Relaxed crystal structures

LaBO3 (Pm-3m), relaxed in r2SCAN:
{"group": "Pm-3m", "cell": {"a": 3.606}, "sites": [["La", "1a", 0, 0, 0], ["B", "1b", 0.5, 0.5, 0.5], ["O", "3c", 0, 0.5, 0.5]]}
